Relaxed point defects in InScS3 (C2/m)

Each is one defect in a periodic cell, named by the atoms that it adds and removes. Nearby atoms may have rearranged, and its site needn't be the most stable one. Unless it was free, the lattice is the bulk crystal's, which may come from another functional.

One S vacancy (In12S35Sc12), relaxed in r2SCAN+rVV10:
59
Lattice="-10.1801 5.5318 7.2308 16.6173 -11.0637 -0.2638 -10.1801 16.5955 7.2308" pbc="T T T"
S 8.365 -5.531 -0.1
S 13.621 -9.211 0.792
In 3.934 -1.971 1.162
Sc 7.808 -3.658 1.592
Sc -0.564 1.872 1.659
S 10.304 -3.662 2.39
S 1.92 1.891 2.591
In -3.689 3.689 2.644
S 7.416 -5.531 3.447
S 7.449 -1.848 3.474
S -0.957 3.685 3.554
In 10.213 -5.531 4.155
In 10.196 -1.812 4.226
In 1.546 0 4.339
S 4.458 -3.631 4.387
S -3.846 1.824 4.497
S -3.866 5.532 4.546
In 1.958 3.736 4.577
Sc 6.767 -3.668 5.232
Sc 7.197 0 5.289
Sc -1.407 1.872 5.425
Sc -1.386 5.532 5.402
S 1.097 1.839 5.971
S 1.048 5.532 6.075
S -7.203 7.348 6.064
S -7.065 11.064 6.147
S 6.446 -1.812 6.94
S 6.446 1.813 6.94
S -1.976 3.707 7.112
S -1.976 7.358 7.112
S -10.129 5.532 7.253
S 3.441 3.68 8.022
S 3.466 0 8.051
S -4.796 9.407 8.125
S -4.796 12.721 8.125
In -6.246 7.504 8.393
Sc -2.372 9.191 8.823
Sc -2.38 5.532 8.856
Sc -10.697 11.064 8.949
Sc -10.744 14.724 8.89
S -4.965 5.532 9.032
In 2.665 5.532 9.534
S 0.099 5.532 9.583
S 0.124 9.195 9.621
S -8.26 14.706 9.821
S -8.225 11.064 9.862
In -5.649 11.064 9.889
In -13.869 12.907 9.874
S -2.731 7.381 10.704
S -11.137 12.911 10.785
S -11.147 16.596 10.763
In 0.016 7.345 11.457
S -5.722 9.164 11.618
S -14.026 14.773 11.728
In -8.222 12.86 11.808
Sc -3.413 9.201 12.463
Sc -11.587 14.725 12.656
S -9.083 14.757 13.202
S -17.383 20.312 13.295
